Relaxed structures from a DFT study of the etch step *AuF2 + *F → AuF3(g) (the Au is an adatom, and takes F from the terrace) on Au(111) with 7.7 F per nm² on its terrace

They can include metastable forms and reference structures, such as a clean host or a free molecule. Learned potentials proposed many of the starting structures, and made any amorphous part.

A slab (Au65F11), relaxed in r2SCAN+rVV10 with the first 32 atoms held:
76
Lattice="11.5975 0 0 -5.7987 10.0437 0 0 0 22.5" pbc="T T F"
Au 0 1.674 6
Au 2.899 1.674 6
Au 5.799 1.674 6
Au 8.698 1.674 6
Au -1.45 4.185 6
Au 1.45 4.185 6
Au 4.349 4.185 6
Au 7.248 4.185 6
Au -2.899 6.696 6
Au 0 6.696 6
Au 2.899 6.696 6
Au 5.799 6.696 6
Au -4.349 9.207 6
Au -1.45 9.207 6
Au 1.45 9.207 6
Au 4.349 9.207 6
Au 1.45 0.837 8.367
Au 4.349 0.837 8.367
Au 7.248 0.837 8.367
Au 10.148 0.837 8.367
Au 0 3.348 8.367
Au 2.899 3.348 8.367
Au 5.799 3.348 8.367
Au 8.698 3.348 8.367
Au -1.45 5.859 8.367
Au 1.45 5.859 8.367
Au 4.349 5.859 8.367
Au 7.248 5.859 8.367
Au -2.899 8.37 8.367
Au 0 8.37 8.367
Au 2.899 8.37 8.367
Au 5.799 8.37 8.367
Au 2.897 0.001 10.725
Au 8.688 0.007 10.737
Au 11.588 0.011 10.696
Au 1.454 2.519 10.72
Au 7.238 2.516 10.712
Au 10.137 2.507 10.749
Au -0.014 5.013 10.701
Au 2.887 5.024 10.686
Au 5.791 5.031 10.722
Au 8.699 5.016 10.704
Au -1.452 7.542 10.731
Au 1.449 7.549 10.71
Au 4.343 7.534 10.696
Au 7.241 7.54 10.709
Au 0.001 10.032 10.728
Au 4.34 2.509 10.757
Au -2.955 6.675 12.946
Au 2.791 1.727 13.041
Au 5.786 1.753 13.021
Au 4.298 4.095 13.05
Au 7.164 4.139 12.996
Au -1.335 4.24 13.05
Au 1.462 4.206 13.028
Au 2.898 6.72 13.008
Au 5.693 6.748 12.991
Au 0.066 6.751 13.015
Au -1.356 9.188 13.049
Au -4.457 9.328 12.974
Au 4.198 9.262 13.047
Au 8.733 1.647 13.065
Au -0.127 1.734 13.052
Au 1.418 9.18 13.106
F 8.811 3.43 14.544
F 7.046 5.805 14.517
F -3.031 8.522 14.455
F 4.243 0.916 14.562
F 7.18 0.998 14.62
F -1.432 6.056 14.593
F 5.482 8.569 14.618
F 1.166 1.547 14.727
F 4.15 5.434 14.698
F 1.296 4.57 15.275
Au 1.52 6.537 15.371
F 1.728 8.478 15.434

A slab (Au65F11), relaxed in r2SCAN+rVV10 with the first 32 atoms held:
76
Lattice="11.5975 0 0 -5.7987 10.0437 0 0 0 22.5" pbc="T T F"
Au 0 1.674 6
Au 2.899 1.674 6
Au 5.799 1.674 6
Au 8.698 1.674 6
Au -1.45 4.185 6
Au 1.45 4.185 6
Au 4.349 4.185 6
Au 7.248 4.185 6
Au -2.899 6.696 6
Au 0 6.696 6
Au 2.899 6.696 6
Au 5.799 6.696 6
Au -4.349 9.207 6
Au -1.45 9.207 6
Au 1.45 9.207 6
Au 4.349 9.207 6
Au 1.45 0.837 8.367
Au 4.349 0.837 8.367
Au 7.248 0.837 8.367
Au 10.148 0.837 8.367
Au 0 3.348 8.367
Au 2.899 3.348 8.367
Au 5.799 3.348 8.367
Au 8.698 3.348 8.367
Au -1.45 5.859 8.367
Au 1.45 5.859 8.367
Au 4.349 5.859 8.367
Au 7.248 5.859 8.367
Au -2.899 8.37 8.367
Au 0 8.37 8.367
Au 2.899 8.37 8.367
Au 5.799 8.37 8.367
Au 2.89 0.023 10.747
Au 1.453 2.493 10.744
Au 4.325 2.495 10.74
Au 7.227 2.496 10.734
Au 10.146 2.491 10.7
Au -0.006 5.01 10.715
Au 2.895 5.017 10.697
Au 5.777 5.011 10.694
Au 8.674 5.006 10.688
Au -4.335 7.524 10.727
Au -1.459 7.509 10.718
Au 1.439 7.503 10.702
Au -0.011 10.03 10.703
Au 2.888 10.026 10.73
Au 5.783 10.038 10.705
Au 4.374 7.54 10.753
Au -1.513 4.187 12.929
Au 5.776 1.487 13.024
Au -0.114 1.577 12.986
Au 8.593 1.626 13.009
Au 1.476 4.22 13.024
Au 4.271 4.208 13.019
Au 7.134 4.24 12.969
Au -2.99 6.696 13.04
Au 2.853 6.723 13.047
Au -1.512 9.022 12.989
Au -4.379 9.057 13.021
Au 1.528 9.216 13.015
Au 2.806 1.737 13.126
Au 0.091 6.622 13.058
Au 5.63 6.69 13.101
Au 4.357 9.091 13.135
F 5.587 3.068 14.536
F -0.057 3.296 14.497
F 8.52 3.36 14.505
F 1.036 0.389 14.603
F 4.075 0.439 14.55
F -1.52 6.037 14.566
F 0.407 8.335 14.624
F 9.559 0.406 14.696
F 6.901 6.072 14.703
F 2.675 2.624 15.402
Au 2.877 4.559 15.395
F 3.068 6.523 15.364

A slab (Au65F11), relaxed in r2SCAN+rVV10 with the first 32 atoms held:
76
Lattice="11.5975 0 0 -5.7987 10.0437 0 0 0 22.5" pbc="T T F"
Au 0 1.674 6
Au 2.899 1.674 6
Au 5.799 1.674 6
Au 8.698 1.674 6
Au -1.45 4.185 6
Au 1.45 4.185 6
Au 4.349 4.185 6
Au 7.248 4.185 6
Au -2.899 6.696 6
Au 0 6.696 6
Au 2.899 6.696 6
Au 5.799 6.696 6
Au -4.349 9.207 6
Au -1.45 9.207 6
Au 1.45 9.207 6
Au 4.349 9.207 6
Au 1.45 0.837 8.367
Au 4.349 0.837 8.367
Au 7.248 0.837 8.367
Au 10.148 0.837 8.367
Au 0 3.348 8.367
Au 2.899 3.348 8.367
Au 5.799 3.348 8.367
Au 8.698 3.348 8.367
Au -1.45 5.859 8.367
Au 1.45 5.859 8.367
Au 4.349 5.859 8.367
Au 7.248 5.859 8.367
Au -2.899 8.37 8.367
Au 0 8.37 8.367
Au 2.899 8.37 8.367
Au 5.799 8.37 8.367
Au 11.583 0.005 10.727
Au 1.432 2.505 10.709
Au 4.34 2.501 10.71
Au 7.24 2.505 10.719
Au 10.151 2.501 10.723
Au -2.893 5.018 10.722
Au -0.018 5.009 10.712
Au 2.889 5.027 10.677
Au 5.789 5.01 10.731
Au -1.459 7.525 10.725
Au 1.451 7.527 10.705
Au 7.24 7.523 10.729
Au -2.912 10.034 10.707
Au -0.006 10.033 10.723
Au 2.884 10.026 10.706
Au 4.367 7.525 10.764
Au 8.69 1.611 12.954
Au 2.826 1.732 12.972
Au 5.745 1.762 13.022
Au 1.428 4.155 13.018
Au 4.379 4.247 13.016
Au 7.159 4.156 13.013
Au -0.041 6.58 13.023
Au 1.469 9.057 13.026
Au -4.489 9.158 12.986
Au -1.522 9.179 12.957
Au -0.093 1.777 13.089
Au -1.44 4.185 13.087
Au -2.907 6.524 13.06
Au 2.857 6.618 13.053
Au 5.701 6.736 13.122
Au 4.289 9.061 13.07
F 7.089 0.669 14.488
F 4.21 0.832 14.509
F -3.209 8.09 14.533
F 10.022 0.488 14.618
F 1.268 0.822 14.55
F 8.559 3.308 14.554
F -0.194 8.205 14.579
F 3.216 3.681 14.708
F 6.569 5.632 14.725
F 2.511 6.643 15.325
F -0.627 4.269 15.427
Au 0.932 5.442 15.386

A slab (Au65F11), relaxed in r2SCAN+rVV10 with the first 32 atoms held:
76
Lattice="11.5975 0 0 -5.7987 10.0437 0 0 0 25" pbc="T T F"
Au 0 1.674 6
Au 2.899 1.674 6
Au 5.799 1.674 6
Au 8.698 1.674 6
Au -1.45 4.185 6
Au 1.45 4.185 6
Au 4.349 4.185 6
Au 7.248 4.185 6
Au -2.899 6.696 6
Au 0 6.696 6
Au 2.899 6.696 6
Au 5.799 6.696 6
Au -4.349 9.207 6
Au -1.45 9.207 6
Au 1.45 9.207 6
Au 4.349 9.207 6
Au 1.45 0.837 8.367
Au 4.349 0.837 8.367
Au 7.248 0.837 8.367
Au 10.148 0.837 8.367
Au 0 3.348 8.367
Au 2.899 3.348 8.367
Au 5.799 3.348 8.367
Au 8.698 3.348 8.367
Au -1.45 5.859 8.367
Au 1.45 5.859 8.367
Au 4.349 5.859 8.367
Au 7.248 5.859 8.367
Au -2.899 8.37 8.367
Au 0 8.37 8.367
Au 2.899 8.37 8.367
Au 5.799 8.37 8.367
Au 2.888 0.023 10.748
Au 1.453 2.491 10.743
Au 4.324 2.494 10.743
Au 7.223 2.496 10.733
Au 10.143 2.491 10.698
Au -0.01 5.008 10.715
Au 2.894 5.016 10.699
Au 5.776 5.012 10.694
Au 8.672 5.006 10.689
Au -4.336 7.527 10.728
Au -1.46 7.508 10.717
Au 1.436 7.501 10.703
Au -0.012 10.032 10.703
Au 2.885 10.023 10.729
Au 5.783 10.039 10.707
Au 4.372 7.54 10.754
Au -1.519 4.183 12.93
Au 5.772 1.484 13.031
Au -0.12 1.578 12.986
Au 8.589 1.623 13.004
Au 1.473 4.217 13.022
Au 4.269 4.205 13.019
Au 7.128 4.233 12.971
Au -2.998 6.694 13.04
Au 2.849 6.72 13.048
Au -1.514 9.022 12.987
Au -4.381 9.058 13.027
Au 1.521 9.212 13.014
Au 2.797 1.735 13.128
Au 0.088 6.62 13.055
Au 5.627 6.692 13.101
Au 4.351 9.09 13.131
F 5.576 3.056 14.543
F -0.062 3.3 14.498
F 8.512 3.354 14.506
F 1.022 0.387 14.607
F 4.053 0.433 14.553
F -1.525 6.033 14.562
F 0.4 8.33 14.627
F 9.544 0.401 14.693
F 6.89 6.057 14.703
F 2.679 2.629 15.402
Au 2.876 4.564 15.395
F 3.063 6.53 15.364

A slab (Au64F8), relaxed in r2SCAN+rVV10 with the first 32 atoms held:
72
Lattice="11.5975 0 0 -5.7987 10.0437 0 0 0 25" pbc="T T F"
Au 0 1.674 6
Au 2.899 1.674 6
Au 5.799 1.674 6
Au 8.698 1.674 6
Au -1.45 4.185 6
Au 1.45 4.185 6
Au 4.349 4.185 6
Au 7.248 4.185 6
Au -2.899 6.696 6
Au 0 6.696 6
Au 2.899 6.696 6
Au 5.799 6.696 6
Au -4.349 9.207 6
Au -1.45 9.207 6
Au 1.45 9.207 6
Au 4.349 9.207 6
Au 1.45 0.837 8.367
Au 4.349 0.837 8.367
Au 7.248 0.837 8.367
Au 10.148 0.837 8.367
Au 0 3.348 8.367
Au 2.899 3.348 8.367
Au 5.799 3.348 8.367
Au 8.698 3.348 8.367
Au -1.45 5.859 8.367
Au 1.45 5.859 8.367
Au 4.349 5.859 8.367
Au 7.248 5.859 8.367
Au -2.899 8.37 8.367
Au 0 8.37 8.367
Au 2.899 8.37 8.367
Au 5.799 8.37 8.367
Au -0.002 0.013 10.714
Au 2.892 0.003 10.739
Au 8.703 0 10.735
Au 1.446 2.516 10.723
Au 4.345 2.507 10.736
Au 7.231 2.5 10.733
Au 10.138 2.515 10.693
Au -0.006 5.027 10.71
Au 2.91 5.011 10.73
Au 5.793 5.014 10.69
Au 8.683 5.016 10.699
Au -4.347 7.536 10.733
Au -1.451 7.523 10.728
Au 1.445 7.512 10.694
Au 4.352 7.568 10.703
Au -0.013 10.042 10.729
Au -1.471 4.242 12.946
Au -0.141 1.662 12.969
Au 8.583 1.698 13.019
Au 2.809 1.816 13.018
Au 7.107 4.293 13.016
Au 0.125 6.695 13.041
Au -1.555 9.065 13.012
Au 1.583 9.22 13.008
Au 5.81 1.533 13.052
Au 1.537 4.297 13.075
Au 4.264 4.275 13.102
Au -3.072 6.698 13.074
Au 2.922 6.721 13.096
Au 5.714 6.672 13.097
Au -4.399 9.08 13.074
Au 4.387 9.061 13.122
F 1.129 0.627 14.542
F 3.994 0.668 14.508
F 0.107 3.491 14.536
F 8.53 3.539 14.537
F 9.671 0.545 14.632
F 5.46 3.138 14.597
F -1.518 6.229 14.555
F 0.249 8.601 14.599

A slab (Au65F11), relaxed in r2SCAN+rVV10 with the first 32 atoms held:
76
Lattice="11.5975 0 0 -5.7987 10.0437 0 0 0 25" pbc="T T F"
Au 0 1.674 6
Au 2.899 1.674 6
Au 5.799 1.674 6
Au 8.698 1.674 6
Au -1.45 4.185 6
Au 1.45 4.185 6
Au 4.349 4.185 6
Au 7.248 4.185 6
Au -2.899 6.696 6
Au 0 6.696 6
Au 2.899 6.696 6
Au 5.799 6.696 6
Au -4.349 9.207 6
Au -1.45 9.207 6
Au 1.45 9.207 6
Au 4.349 9.207 6
Au 1.45 0.837 8.367
Au 4.349 0.837 8.367
Au 7.248 0.837 8.367
Au 10.148 0.837 8.367
Au 0 3.348 8.367
Au 2.899 3.348 8.367
Au 5.799 3.348 8.367
Au 8.698 3.348 8.367
Au -1.45 5.859 8.367
Au 1.45 5.859 8.367
Au 4.349 5.859 8.367
Au 7.248 5.859 8.367
Au -2.899 8.37 8.367
Au 0 8.37 8.367
Au 2.899 8.37 8.367
Au 5.799 8.37 8.367
Au 0.004 0.009 10.715
Au 2.907 0.001 10.709
Au 5.793 0.005 10.746
Au 8.69 0.009 10.698
Au 1.448 2.514 10.735
Au 7.253 2.507 10.717
Au -0.009 5.01 10.709
Au 2.924 5.011 10.711
Au 5.798 5.022 10.698
Au 8.699 5.011 10.715
Au -4.345 7.541 10.722
Au -1.447 7.534 10.687
Au 1.457 7.515 10.691
Au 4.347 7.544 10.729
Au -1.443 2.513 10.755
Au 4.354 2.511 10.751
Au 7.173 4.178 12.944
Au -2.827 6.745 12.947
Au 8.637 1.541 13.031
Au 3.025 1.679 13.039
Au 1.466 4.169 13.034
Au 4.259 4.184 13.046
Au 0.047 6.777 13.019
Au 5.778 6.791 13.003
Au -4.47 9.309 13.023
Au 5.848 1.533 13.119
Au -0.025 1.756 13.059
Au -1.338 4.178 13.057
Au 2.809 6.745 13.059
Au 4.316 9.109 13.052
Au -1.376 9.238 13.078
Au 1.459 9.189 13.073
F 8.681 3.264 14.468
F 7.26 5.979 14.476
F 10.231 0.548 14.638
F 5.556 3.11 14.604
F -1.343 5.882 14.619
F 4.274 5.902 14.618
F -2.969 8.788 14.559
F 1.589 1.579 14.653
F 1.449 4.78 15.284
Au 1.408 6.734 15.382
F 1.362 8.678 15.446
F 1.332 6.659 17.305

A slab (Au65F11), relaxed in r2SCAN+rVV10 with the first 32 atoms held:
76
Lattice="11.5975 0 0 -5.7987 10.0437 0 0 0 25" pbc="T T F"
Au 0 1.674 6
Au 2.899 1.674 6
Au 5.799 1.674 6
Au 8.698 1.674 6
Au -1.45 4.185 6
Au 1.45 4.185 6
Au 4.349 4.185 6
Au 7.248 4.185 6
Au -2.899 6.696 6
Au 0 6.696 6
Au 2.899 6.696 6
Au 5.799 6.696 6
Au -4.349 9.207 6
Au -1.45 9.207 6
Au 1.45 9.207 6
Au 4.349 9.207 6
Au 1.45 0.837 8.367
Au 4.349 0.837 8.367
Au 7.248 0.837 8.367
Au 10.148 0.837 8.367
Au 0 3.348 8.367
Au 2.899 3.348 8.367
Au 5.799 3.348 8.367
Au 8.698 3.348 8.367
Au -1.45 5.859 8.367
Au 1.45 5.859 8.367
Au 4.349 5.859 8.367
Au 7.248 5.859 8.367
Au -2.899 8.37 8.367
Au 0 8.37 8.367
Au 2.899 8.37 8.367
Au 5.799 8.37 8.367
Au 0.007 0.01 10.708
Au 2.901 0.003 10.71
Au 8.693 0.013 10.711
Au -1.447 2.519 10.739
Au 1.456 2.522 10.728
Au 4.358 2.506 10.73
Au 7.257 2.506 10.734
Au -0.018 5.012 10.702
Au 2.932 5.015 10.701
Au 5.805 5.015 10.715
Au 8.696 5.019 10.731
Au -1.45 7.538 10.709
Au 1.452 7.519 10.692
Au 7.246 7.534 10.741
Au 4.343 7.55 10.715
Au 0.002 10.043 10.726
Au 5.901 1.637 13.033
Au 8.645 1.581 13.047
Au 2.982 1.746 13.008
Au -0.062 1.764 13.032
Au 1.442 4.195 13.033
Au 7.201 4.298 13.02
Au -2.934 6.651 13.019
Au 2.841 6.73 13.043
Au 0.073 6.762 13.025
Au 5.884 6.759 13.027
Au -1.446 9.092 13.01
Au 4.329 9.08 13.033
Au -4.48 9.357 13.026
Au -1.334 4.182 13.074
Au 4.206 4.261 13.066
Au 1.458 9.21 13.057
F 8.668 3.341 14.51
F 5.613 3.456 14.545
F 10.077 0.513 14.62
F 4.542 0.602 14.562
F 1.496 1.564 14.626
F -1.39 5.943 14.621
F -3.33 8.353 14.562
F 4.539 6.367 14.682
F 1.52 4.811 15.32
Au 1.495 6.763 15.375
F 1.475 8.712 15.383
F 1.379 6.734 17.3

A slab (Au65F11), relaxed in r2SCAN+rVV10 with the first 32 atoms held:
76
Lattice="11.5975 0 0 -5.7987 10.0437 0 0 0 25" pbc="T T F"
Au 0 1.674 6
Au 2.899 1.674 6
Au 5.799 1.674 6
Au 8.698 1.674 6
Au -1.45 4.185 6
Au 1.45 4.185 6
Au 4.349 4.185 6
Au 7.248 4.185 6
Au -2.899 6.696 6
Au 0 6.696 6
Au 2.899 6.696 6
Au 5.799 6.696 6
Au -4.349 9.207 6
Au -1.45 9.207 6
Au 1.45 9.207 6
Au 4.349 9.207 6
Au 1.45 0.837 8.367
Au 4.349 0.837 8.367
Au 7.248 0.837 8.367
Au 10.148 0.837 8.367
Au 0 3.348 8.367
Au 2.899 3.348 8.367
Au 5.799 3.348 8.367
Au 8.698 3.348 8.367
Au -1.45 5.859 8.367
Au 1.45 5.859 8.367
Au 4.349 5.859 8.367
Au 7.248 5.859 8.367
Au -2.899 8.37 8.367
Au 0 8.37 8.367
Au 2.899 8.37 8.367
Au 5.799 8.37 8.367
Au 8.686 0.002 10.703
Au 11.58 0 10.703
Au -1.439 2.503 10.749
Au 1.46 2.519 10.74
Au 4.356 2.493 10.717
Au -2.892 5.007 10.683
Au 0 5.002 10.715
Au 2.902 5.002 10.723
Au 5.813 5.011 10.699
Au -1.451 7.528 10.694
Au 1.461 7.514 10.712
Au 7.229 7.526 10.724
Au -2.907 10.024 10.692
Au 0 10.035 10.712
Au 7.259 2.492 10.782
Au 4.341 7.517 10.75
Au -2.896 6.618 12.929
Au 2.936 1.535 12.954
Au 4.495 4.21 12.97
Au -0.012 6.731 13.025
Au 5.8 6.752 13.049
Au -1.362 9.148 13.005
Au 4.281 9.085 13.037
Au -4.51 9.208 12.996
Au 1.455 9.238 13.042
Au -0.079 1.733 13.052
Au 5.88 1.703 13.112
Au -1.482 4.052 13.088
Au 7.298 4.053 13.082
Au 1.336 4.211 13.076
Au 2.747 6.693 13.074
Au 8.647 1.647 13.16
F 3.072 3.293 14.393
F -3.002 8.375 14.455
F 4.706 0.706 14.643
F 1.23 0.937 14.585
F -1.516 5.612 14.613
F 7.121 5.603 14.587
F 4.238 6.091 14.624
F 9.738 0.436 14.691
F 1.38 8.804 15.344
F 1.157 4.923 15.404
Au 1.267 6.853 15.392
F 1.248 6.901 17.317
